Relaxed structures: I-42d SiO2(100) on R-3 CaMgC2O6(10-14)

1 cell of SiO2(100) on 1 of CaMgC2O6(10-14), with [010] along [1-210]; the film is strained by +4.7% and −1.8% in the plane and −2.3% along its normal. The learned potential PET-MAD placed the film on the substrate, for up to three pairs of terminations. DFT then relaxed up to 6 Å on each side of the interface, with the rest of the substrate held and the rest of the film rigid, and the same atoms of each slab alone.

The interface (14 C, 7 Ca, 7 Mg, 74 O and 16 Si atoms), relaxed in r2SCAN+rVV10:
118
Lattice="4.7992 0 0 0 7.6422 0 0 0 51.84" pbc="T T F"
O 1.958 5.859 6.565
O 3.328 2.175 6.705
O 1.221 2.719 7.23
C 2.479 6.805 7.212
O 3.774 6.944 7.245
C 2.5 2.836 7.395
Ca 0.036 4.792 7.354
Mg 0.034 1.049 7.473
O 1.75 7.634 7.906
O 2.934 3.701 8.262
O 4.312 1.306 9.401
O 0.768 5.148 9.555
Ca 2.375 0.209 10.196
C 0.018 2.209 10.167
Mg 2.41 4.046 10.204
O 3.528 5.79 10.168
O 1.291 2.314 10.256
C 0.003 5.873 10.291
O 4.052 2.958 10.867
O 0.518 6.713 11.11
O 1.889 4.35 12.196
O 3.17 0.499 12.445
C 2.4 5.221 12.999
O 1.119 1.141 13.054
Ca 0 3.229 13.084
O 3.68 5.318 13.114
Mg 0 7.05 13.084
C 2.4 1.238 13.17
O 1.63 5.959 13.723
O 2.91 2.108 13.972
O 4.288 7.364 15.058
O 0.77 3.513 15.307
C 0 0.592 15.861
Mg 2.4 2.422 15.946
O 3.518 4.155 15.916
Ca 2.4 6.243 15.946
O 1.281 0.689 15.976
C 0 4.251 16.032
O 4.029 1.331 16.585
O 0.511 5.122 16.834
O 1.889 2.736 17.92
O 3.17 6.527 18.169
C 2.4 3.606 18.723
Ca 0 1.615 18.808
O 3.68 3.703 18.838
Mg 0 5.436 18.808
O 1.119 7.168 18.778
C 2.4 7.265 18.894
O 1.63 4.344 19.448
O 2.91 0.493 19.696
O 4.234 5.816 20.727
O 0.784 1.991 21.098
O 3.455 2.49 21.48
Mg 2.362 0.753 21.635
C 4.764 6.609 21.57
C 4.702 2.732 21.662
Ca 2.455 4.57 21.797
O 1.246 6.625 21.777
O 0.224 3.777 22.348
O 4.026 7.375 22.28
O 2.058 1.037 23.67
C 2.727 2.102 24.012
O 2.164 3.233 24.083
O 3.983 1.986 24.217
O 3.704 5.487 24.359
Ca 0.224 7.597 24.407
Mg 0.236 3.784 24.515
O 1.576 5.76 25.027
C 2.801 5.973 25.095
O 3.268 6.926 25.963
O 0.077 3.289 26.327
O 1.267 0.867 26.74
Si 2.609 0.126 27.278
Si 0.261 2.102 27.311
O 3.719 1.204 27.667
O 2.315 6.676 28.419
O 0.873 2.671 28.705
O 3.991 4.776 29.192
Si 0.366 3.801 29.746
Si 2.784 5.738 29.674
O 1.577 4.789 30.172
O 3.239 6.721 30.878
O 4.601 2.938 30.991
O 1.542 0.964 31.596
Si 2.743 0.009 32.117
Si 0.344 1.915 32.117
O 3.944 0.961 32.634
O 0.866 2.873 33.311
O 2.221 6.694 33.311
O 3.944 4.784 33.986
Si 0.344 3.83 34.505
Si 2.743 5.736 34.504
O 1.545 4.782 35.022
O 4.621 2.873 35.698
O 3.265 6.694 35.698
O 1.544 0.963 36.373
Si 2.743 0.009 36.892
Si 0.344 1.915 36.892
O 3.944 0.961 37.409
O 0.866 2.873 38.085
O 2.221 6.694 38.086
O 3.944 4.784 38.761
Si 0.344 3.83 39.279
Si 2.743 5.736 39.279
O 1.545 4.782 39.797
O 4.64 2.902 40.507
O 3.256 6.682 40.485
O 1.458 0.876 41.129
Si 0.288 1.848 41.644
Si 2.686 7.613 41.681
O 3.842 0.993 42.163
O 0.869 2.746 42.906
O 2.201 6.666 42.885
O 3.991 4.786 43.259
Si 0.592 4.164 43.55
Si 2.946 5.869 44.135
O 1.719 4.736 44.461
O 3.665 6.582 45.262

The strained slab of I-42d SiO2(100) alone (32 O and 16 Si atoms), relaxed in r2SCAN+rVV10:
48
Lattice="4.7992 0 0 0 7.6422 0 0 0 33.6" pbc="T T F"
O 4.177 2.73 7.29
O 1.452 0.973 8.031
Si 0.172 2.028 8.373
Si 2.566 0.326 8.896
O 3.99 0.867 9.228
O 0.871 2.842 9.64
O 2.208 6.593 9.596
O 4.001 4.803 10.34
Si 0.371 3.797 10.819
Si 2.767 5.68 10.848
O 1.585 4.726 11.375
O 4.611 2.869 12.028
O 3.234 6.717 11.997
O 1.535 0.962 12.697
Si 2.734 0.01 13.218
Si 0.335 1.916 13.218
O 3.935 0.961 13.736
O 0.857 2.873 14.412
O 2.212 6.695 14.412
O 3.934 4.785 15.087
Si 0.335 3.831 15.605
Si 2.734 5.737 15.605
O 1.536 4.782 16.123
O 4.612 2.874 16.799
O 3.256 6.694 16.799
O 1.535 0.963 17.474
Si 2.734 0.01 17.993
Si 0.335 1.916 17.993
O 3.935 0.961 18.51
O 0.857 2.873 19.186
O 2.212 6.695 19.187
O 3.934 4.785 19.862
Si 0.335 3.831 20.38
Si 2.734 5.737 20.38
O 1.536 4.782 20.898
O 4.631 2.902 21.608
O 3.247 6.682 21.586
O 1.449 0.876 22.23
Si 0.279 1.849 22.745
Si 2.677 7.613 22.782
O 3.833 0.993 23.264
O 0.86 2.746 24.007
O 2.192 6.666 23.986
O 3.982 4.786 24.36
Si 0.583 4.165 24.651
Si 2.937 5.869 25.236
O 1.71 4.737 25.562
O 3.656 6.582 26.363
